Relaxed structures: Ti2NbZn

Films of Ti2NbZn with (100) faces were cut to different thicknesses. Each has the bulk's composition, and bare surfaces. Indices refer to the conventional cell of the ordered crystal (I4/mmm). On the tetragonal axes of the simpler crystal in which Zn and Nb aren't told apart, (100) is of the type {110}. The in-plane lattice was held at the bulk's, and all atoms relaxed.

Ti2NbZn (I4/mmm), relaxed in r2SCAN+SOC:
{"group": "I4/mmm", "cell": {"a": 3.965, "c": 8.324}, "sites": [["Nb", "2a", 0, 0, 0], ["Ti", "4d", 0, 0.5, 0.25], ["Zn", "2b", 0, 0, 0.5]]}

The (100) surface of Ti2NbZn (I4/mmm), 3.9 Å film, relaxed in r2SCAN:
8
Lattice="8.3209 0 0 0 3.9656 0 0 0 14.9672" pbc="T T F"
Ti 2.03 0 6.56
Ti 6.291 0 6.56
Zn 0 1.983 6.555
Nb 4.16 1.983 6.647
Nb 0 0 8.32
Zn 4.16 0 8.412
Ti 2.131 1.983 8.407
Ti 6.19 1.983 8.407

The (100) surface of Ti2NbZn (I4/mmm), 3.9 Å film, relaxed in PBEsol:
8
Lattice="8.2126 0 0 0 3.9343 0 0 0 14.9672" pbc="T T F"
Zn 0 1.967 6.524
Ti 2.01 0 6.563
Ti 6.203 0 6.563
Nb 4.106 1.967 6.662
Nb 0 0 8.305
Zn 4.106 0 8.443
Ti 2.096 1.967 8.405
Ti 6.116 1.967 8.405

The (100) surface of Ti2NbZn (I4/mmm), 3.9 Å film, relaxed in r2SCAN+SOC:
8
Lattice="8.3231 0 0 0 3.9657 0 0 0 14.9672" pbc="T T F"
Ti 2.028 0 6.56
Ti 6.295 0 6.56
Zn 0 1.983 6.558
Nb 4.162 1.983 6.644
Nb 0 0 8.323
Zn 4.162 0 8.409
Ti 2.133 1.983 8.408
Ti 6.19 1.983 8.408

The (100) surface of Ti2NbZn (I4/mmm), 5.9 Å film, relaxed in r2SCAN:
12
Lattice="8.3209 0 0 0 3.9656 0 0 0 16.9343" pbc="T T F"
Ti 2.118 0 6.514
Ti 6.203 0 6.514
Zn 0 1.983 6.619
Nb 4.16 1.983 6.586
Nb 0 0 8.467
Zn 4.16 0 8.467
Ti 2.197 1.983 8.467
Ti 6.124 1.983 8.467
Zn 0 1.983 10.315
Nb 4.16 1.983 10.348
Ti 2.118 0 10.42
Ti 6.203 0 10.42

The (100) surface of Ti2NbZn (I4/mmm), 5.9 Å film, relaxed in PBEsol:
12
Lattice="8.2126 0 0 0 3.9343 0 0 0 16.9343" pbc="T T F"
Ti 2.105 0 6.533
Ti 6.107 0 6.533
Zn 0 1.967 6.616
Nb 4.106 1.967 6.593
Nb 0 0 8.467
Zn 4.106 0 8.467
Ti 2.158 1.967 8.467
Ti 6.054 1.967 8.467
Zn 0 1.967 10.319
Nb 4.106 1.967 10.341
Ti 2.105 0 10.402
Ti 6.107 0 10.402

The (100) surface of Ti2NbZn (I4/mmm), 5.9 Å film, relaxed in r2SCAN+SOC:
12
Lattice="8.3231 0 0 0 3.9657 0 0 0 16.9343" pbc="T T F"
Ti 2.116 0 6.516
Ti 6.207 0 6.516
Zn 0 1.983 6.619
Nb 4.162 1.983 6.584
Nb 0 0 8.467
Zn 4.162 0 8.467
Ti 2.199 1.983 8.467
Ti 6.124 1.983 8.467
Zn 0 1.983 10.316
Ti 2.116 0 10.419
Ti 6.207 0 10.419
Nb 4.162 1.983 10.35

The (100) surface of Ti2NbZn (I4/mmm), 7.9 Å film, relaxed in r2SCAN:
16
Lattice="8.3209 0 0 0 3.9656 0 0 0 18.9015" pbc="T T F"
Ti 2.16 0 6.532
Ti 6.161 0 6.532
Zn 0 1.983 6.505
Nb 4.16 1.983 6.621
Nb 0 0 8.331
Zn 4.16 0 8.536
Ti 2.139 1.983 8.467
Ti 6.182 1.983 8.467
Ti 2.021 0 10.434
Ti 6.3 0 10.434
Zn 0 1.983 10.365
Nb 4.16 1.983 10.57
Nb 0 0 12.281
Zn 4.16 0 12.397
Ti 2.001 1.983 12.369
Ti 6.32 1.983 12.369

The (100) surface of Ti2NbZn (I4/mmm), 7.9 Å film, relaxed in PBEsol:
16
Lattice="8.2126 0 0 0 3.9343 0 0 0 18.9015" pbc="T T F"
Zn 0 1.967 6.497
Ti 2.144 0 6.554
Ti 6.068 0 6.554
Nb 4.106 1.967 6.645
Nb 0 0 8.318
Ti 2.11 1.967 8.481
Ti 6.102 1.967 8.481
Zn 4.106 0 8.557
Zn 0 1.967 10.344
Ti 1.996 0 10.421
Ti 6.217 0 10.421
Nb 4.106 1.967 10.583
Nb 0 0 12.256
Ti 1.962 1.967 12.348
Ti 6.25 1.967 12.348
Zn 4.106 0 12.405

The (100) surface of Ti2NbZn (I4/mmm), 7.9 Å film, relaxed in r2SCAN+SOC:
16
Lattice="8.3231 0 0 0 3.9657 0 0 0 18.9015" pbc="T T F"
Ti 2.159 0 6.533
Ti 6.164 0 6.533
Zn 0 1.983 6.505
Nb 4.162 1.983 6.618
Nb 0 0 8.332
Zn 4.162 0 8.535
Ti 2.14 1.983 8.467
Ti 6.183 1.983 8.467
Ti 2.022 0 10.434
Ti 6.301 0 10.434
Zn 0 1.983 10.367
Nb 4.162 1.983 10.569
Nb 0 0 12.283
Zn 4.162 0 12.397
Ti 2.003 1.983 12.369
Ti 6.32 1.983 12.369
